Relaxed structures from a DFT study of these cases:
- (tert-butyl)(dimethylamino)dimethylsilane adsorbed on amorphous HfO2 with 6.7 OH per nm²
- the reaction O-H* + SiMe2(tBu)(NMe2) → O-SiMe2(tBu)* + HNMe2 (SiMe2(tBu)(NMe2) = (tert-butyl)(dimethylamino)dimethylsilane) on amorphous HfO2 with 6.7 OH per nm²
- the reaction SiMe2(tBu)(NMe2) → SiMe2(tBu)* + NMe2* (with further changes of bonds; SiMe2(tBu)(NMe2) = (tert-butyl)(dimethylamino)dimethylsilane) on amorphous HfO2 with 6.7 OH per nm²

They can include metastable forms and reference structures, such as a clean host or a free molecule. Learned potentials proposed many of the starting structures, and made any amorphous part.

A slab (C6H28Hf28O63Si), relaxed in r2SCAN+rVV10 with the first 49 atoms held:
126
Lattice="11.0452 0 0 -0.3012 10.8186 0 0 0 35" pbc="T T F"
H 3.936 6.808 6
O 4.146 7.474 6.655
H 0.503 1.544 7.021
H 2.618 3.776 7.006
O 1.034 0.885 7.479
O 1.971 3.436 7.627
H 6.892 8.544 7.691
O 1.544 9.102 7.87
O 9.528 8.735 8.066
Hf 3.057 7.979 8.209
H 4.377 10.627 8.22
O 2.018 6.307 8.3
O 4.565 9.685 8.312
O 6.901 8.256 8.61
Hf -0.088 9.996 8.558
O 10.165 4.413 8.75
Hf 2.333 1.742 8.914
O 4.261 1.958 8.916
Hf 1.026 4.792 8.981
H 6.879 6.044 8.958
O 9.872 0.572 9.287
O 6.962 5.309 9.578
O 7.57 2.533 9.751
Hf 8.725 8.243 9.782
O 1.72 0.124 9.932
Hf 5.617 9.168 10.042
O 1.548 3.061 10.13
Hf 8.717 4.309 10.109
O 3.958 7.954 10.117
Hf 5.618 2.347 10.356
O 9.403 6.454 10.39
O 10.53 9.066 10.431
O 5.564 0.263 10.567
Hf 8.797 1.012 10.78
O 7.66 9.826 10.836
O 0.983 5.385 10.872
O 5.046 4.194 10.951
O 6.887 7.56 10.973
O 9.74 2.813 11.216
Hf 6.206 5.764 11.69
O 1.466 8.172 11.661
Hf 0.732 10.249 11.7
Hf -0.152 6.857 11.828
Hf 0.517 3.438 11.92
O 7.726 4.499 11.956
O 4.279 2.08 12.061
O 6.846 1.814 12.203
Hf 3.387 7.977 12.179
O 5.192 9.052 12.168
O 9.96 0.163 12.26
O 0.982 1.479 12.34
O 4.173 6.113 12.329
O 2.798 10.175 12.549
Hf 5.153 0.301 12.637
O 10.299 5.037 12.598
Hf 7.386 8.7 12.741
Hf 4.025 4.003 12.765
O 9.41 8.092 12.787
O 2.089 3.874 13.168
O 6.738 6.885 13.464
O 6.692 10.461 13.483
Hf 7.484 3.125 13.605
O 5.773 4.242 13.602
O 0.453 9.906 13.729
O 0.389 6.869 13.921
Hf 10.79 1.065 13.992
O -0.07 3.154 14.233
O 3.02 8.111 14.245
O 8.86 1.728 14.25
O 4.417 0.182 14.528
Hf 10.226 5.149 14.585
O 8.284 4.692 14.805
Hf 10.159 8.595 14.751
O 7.949 8.766 14.826
Hf 2.251 10.091 14.76
H 5.811 4.853 14.911
O 3.213 5.203 15.024
Hf 7.915 0.129 15.137
O 1.57 1.23 15.075
O 6.561 1.87 15.093
Hf 1.863 3.327 15.168
O 3.906 2.863 15.306
Hf 7.416 6.7 15.37
Hf 1.927 6.805 15.376
O 9.632 10.52 15.393
O 9.457 6.839 15.621
O 0.751 5.04 15.824
O 5.893 5.296 15.831
O 0.994 8.621 15.86
Hf 4.931 1.341 16.098
O 6.194 10.621 16.621
O 3.11 10.691 16.71
Hf 4.199 4.682 16.796
O 6.579 7.679 16.902
H 6.094 9.675 16.857
H 8.095 2.441 16.956
O 2.907 6.433 17.182
O 2.383 3.574 17.261
H 5.976 7.176 17.475
H 2.502 10.733 17.453
O 5.163 2.811 17.667
H 1.718 4.144 17.666
H 7.52 4.741 17.796
C 8.478 2.167 17.944
H 9.551 2.397 17.956
H 3.174 6.919 17.966
H 8.373 1.088 18.092
O 4.936 5.682 18.394
C 7.979 4.455 18.747
H 9.052 4.672 18.67
H 5.727 5.397 18.853
H 6.297 0.043 18.971
C 7.761 2.967 19.043
Si 5.905 2.529 19.14
H 4.648 0.418 19.473
H 7.588 5.1 19.542
C 5.696 0.72 19.576
H 3.985 3.502 20.342
C 8.397 2.629 20.399
H 9.46 2.895 20.39
C 5.062 3.468 20.525
H 5.966 0.568 20.624
H 8.328 1.562 20.625
H 5.39 4.496 20.676
H 7.928 3.181 21.218
H 5.222 2.929 21.462

A slab (C8H35Hf28NO63Si), relaxed in r2SCAN+rVV10 with the first 49 atoms held:
136
Lattice="11.0452 0 0 -0.3012 10.8186 0 0 0 35" pbc="T T F"
H 3.936 6.808 6
O 4.146 7.474 6.655
H 0.503 1.544 7.021
H 2.618 3.776 7.006
O 1.034 0.885 7.479
O 1.971 3.436 7.627
H 6.892 8.544 7.691
O 1.544 9.102 7.87
O 9.528 8.735 8.066
Hf 3.057 7.979 8.209
H 4.377 10.627 8.22
O 2.018 6.307 8.3
O 4.565 9.685 8.312
O 6.901 8.256 8.61
Hf -0.088 9.996 8.558
O 10.165 4.413 8.75
Hf 2.333 1.742 8.914
O 4.261 1.958 8.916
Hf 1.026 4.792 8.981
H 6.879 6.044 8.958
O 9.872 0.572 9.287
O 6.962 5.309 9.578
O 7.57 2.533 9.751
Hf 8.725 8.243 9.782
O 1.72 0.124 9.932
Hf 5.617 9.168 10.042
O 1.548 3.061 10.13
Hf 8.717 4.309 10.109
O 3.958 7.954 10.117
Hf 5.618 2.347 10.356
O 9.403 6.454 10.39
O 10.53 9.066 10.431
O 5.564 0.263 10.567
Hf 8.797 1.012 10.78
O 7.66 9.826 10.836
O 0.983 5.385 10.872
O 5.046 4.194 10.951
O 6.887 7.56 10.973
O 9.74 2.813 11.216
Hf 6.206 5.764 11.69
O 1.466 8.172 11.661
Hf 0.732 10.249 11.7
Hf -0.152 6.857 11.828
Hf 0.517 3.438 11.92
O 7.726 4.499 11.956
O 4.279 2.08 12.061
O 6.846 1.814 12.203
Hf 3.387 7.977 12.179
O 5.192 9.052 12.168
O 9.962 0.165 12.263
O 0.983 1.48 12.339
O 4.172 6.113 12.331
Hf 5.165 0.301 12.633
O 10.294 5.036 12.591
O 2.798 10.175 12.55
Hf 4.021 4.004 12.751
O 9.409 8.099 12.779
Hf 7.381 8.675 12.759
O 2.089 3.863 13.162
O 6.769 6.855 13.482
O 6.691 10.45 13.491
Hf 7.472 3.138 13.617
O 5.75 4.24 13.625
O 0.456 9.908 13.728
O 0.395 6.869 13.904
Hf 10.789 1.068 13.989
O -0.074 3.16 14.235
O 3.017 8.105 14.237
O 8.859 1.735 14.251
O 4.426 0.165 14.526
Hf 10.2 5.16 14.573
Hf 10.155 8.606 14.734
O 8.268 4.695 14.798
O 7.972 8.776 14.845
Hf 2.252 10.088 14.754
H 5.743 4.903 14.927
O 3.17 5.164 15.034
Hf 7.917 0.138 15.134
O 1.574 1.224 15.07
O 6.567 1.878 15.107
Hf 1.849 3.33 15.165
O 3.885 2.843 15.373
Hf 1.922 6.801 15.353
O 9.638 10.534 15.399
Hf 7.387 6.728 15.462
O 9.457 6.859 15.585
O 0.716 5.063 15.837
O 5.822 5.322 15.862
O 0.991 8.606 15.865
Hf 4.95 1.287 16.107
O 6.162 7.958 16.567
O 3.121 10.64 16.708
O 6.238 10.661 16.677
Hf 4.167 4.602 16.811
H 6.095 9.678 16.781
H 5.33 7.572 16.862
O 3.06 6.515 17.116
O 2.294 3.599 17.272
H 7.844 3.888 17.271
H 9.445 4.628 17.478
H 2.516 10.695 17.452
O 5.038 2.74 17.631
H 1.604 4.184 17.606
N 7.827 5.943 17.698
C 8.418 4.609 17.852
H 3.071 6.975 17.957
H 6.871 5.892 18.056
H 9.584 7.017 18.071
H 8.082 7.914 18.373
H 5.44 2.887 18.489
C 8.573 6.946 18.473
O 4.861 5.215 18.621
H 8.448 4.304 18.905
H 1.863 5.576 19.265
H 8.633 6.68 19.534
H 5.661 8.021 19.54
H 3.908 8.114 19.608
H 3.037 3.339 19.781
Si 4.755 5.795 20.137
C 4.784 7.672 20.094
C 1.925 5.794 20.334
H 1.903 6.881 20.458
H 7.169 5.507 20.629
C 3.087 3.643 20.829
H 1.015 5.396 20.801
C 3.167 5.168 20.977
C 6.24 5.21 21.121
H 4.837 8.099 21.099
H 6.257 4.122 21.221
H 3.947 3.146 21.288
H 2.189 3.262 21.329
H 6.258 5.635 22.127
C 3.184 5.531 22.467
H 3.264 6.611 22.624
H 2.255 5.199 22.946
H 4.012 5.052 22.992

A slab (C8H35Hf28NO63Si), relaxed in r2SCAN+rVV10 with the first 49 atoms held:
136
Lattice="11.0452 0 0 -0.3012 10.8186 0 0 0 35" pbc="T T F"
H 3.936 6.808 6
O 4.147 7.473 6.655
H 0.503 1.544 7.021
H 2.618 3.776 7.005
O 1.034 0.885 7.479
O 1.971 3.436 7.627
H 6.892 8.544 7.691
O 1.544 9.102 7.869
O 9.528 8.735 8.066
Hf 3.057 7.979 8.209
H 4.377 10.627 8.22
O 2.018 6.307 8.3
O 4.565 9.685 8.311
O 6.901 8.257 8.61
Hf -0.088 9.996 8.559
O 10.165 4.413 8.75
Hf 2.333 1.742 8.914
O 4.261 1.958 8.916
Hf 1.026 4.792 8.981
H 6.879 6.044 8.958
O 9.872 0.572 9.287
O 6.962 5.309 9.578
O 7.571 2.533 9.751
Hf 8.725 8.243 9.782
O 1.72 0.124 9.932
Hf 5.617 9.168 10.042
O 1.548 3.061 10.13
Hf 8.717 4.309 10.109
O 3.958 7.954 10.117
Hf 5.618 2.347 10.356
O 9.403 6.454 10.389
O 10.53 9.066 10.431
O 5.564 0.263 10.567
Hf 8.797 1.012 10.78
O 7.66 9.826 10.836
O 0.983 5.385 10.872
O 5.046 4.194 10.951
O 6.887 7.56 10.973
O 9.74 2.813 11.216
Hf 6.206 5.764 11.69
O 1.466 8.172 11.661
Hf 0.733 10.249 11.7
Hf -0.152 6.857 11.828
Hf 0.517 3.438 11.92
O 7.726 4.499 11.956
O 4.279 2.079 12.061
O 6.846 1.814 12.203
Hf 3.387 7.977 12.179
O 5.192 9.052 12.168
O 9.971 0.157 12.252
O 0.986 1.48 12.339
O 4.176 6.114 12.331
Hf 5.154 0.299 12.638
O 10.296 5.038 12.597
O 2.8 10.177 12.552
Hf 7.388 8.7 12.743
Hf 4.03 3.999 12.775
O 9.412 8.091 12.791
O 2.089 3.877 13.158
O 6.745 6.887 13.47
O 6.692 10.458 13.487
Hf 7.485 3.132 13.597
O 5.778 4.258 13.613
O 0.458 9.905 13.73
O 0.392 6.865 13.924
Hf 10.793 1.063 13.984
O 8.862 1.721 14.216
O -0.071 3.155 14.227
O 3.015 8.106 14.244
O 4.44 0.146 14.535
Hf 10.224 5.153 14.583
O 8.282 4.7 14.809
Hf 10.164 8.599 14.75
O 7.952 8.772 14.83
Hf 2.257 10.088 14.763
H 5.802 4.885 14.926
O 3.195 5.192 15.02
Hf 7.921 0.143 15.134
O 1.569 1.226 15.074
O 6.57 1.872 15.079
Hf 1.861 3.327 15.157
O 3.902 2.852 15.265
Hf 7.417 6.716 15.38
Hf 1.931 6.798 15.379
O 9.635 10.526 15.391
O 9.461 6.845 15.624
O 0.739 5.033 15.838
O 5.878 5.334 15.847
O 0.995 8.62 15.864
Hf 4.935 1.347 16.089
H 8.204 2.597 16.708
O 3.114 10.708 16.715
O 6.251 10.699 16.697
Hf 4.197 4.659 16.803
H 9.925 2.906 16.909
O 6.581 7.731 16.901
H 6.149 9.756 16.943
O 2.398 3.522 17.24
O 2.961 6.455 17.162
C 9.039 2.498 17.407
H 2.497 10.786 17.448
H 6.019 7.235 17.513
H 9.246 1.443 17.604
O 5.16 2.836 17.576
H 1.751 4.04 17.732
H 7.332 5.222 17.871
H 9.05 5.662 17.887
H 3.145 6.885 18
H 5.886 2.888 18.241
H 0.193 4.647 18.543
C 8.239 5.227 18.479
O 4.83 5.509 18.527
H 0.307 1.993 18.934
H 7.555 0.802 18.985
Si 8.661 3.474 18.951
H 5.429 5.042 19.111
H 8.069 5.902 19.321
N 7.195 2.774 19.641
C 0.075 4.61 19.633
C 7.107 1.328 19.827
H 6.056 1.023 19.879
C 10.959 2.135 19.944
H 10.722 5.583 19.927
C 10.2 3.462 20.079
H 1.07 4.503 20.084
H 10.329 1.273 20.181
H 0.767 2.121 20.632
H 5.422 3.282 20.663
C 6.502 3.468 20.723
H 6.669 4.545 20.667
H 7.593 0.996 20.756
C 9.816 3.672 21.547
H 6.84 3.136 21.713
H 9.238 4.59 21.694
H 9.225 2.837 21.931
H 10.717 3.751 22.167
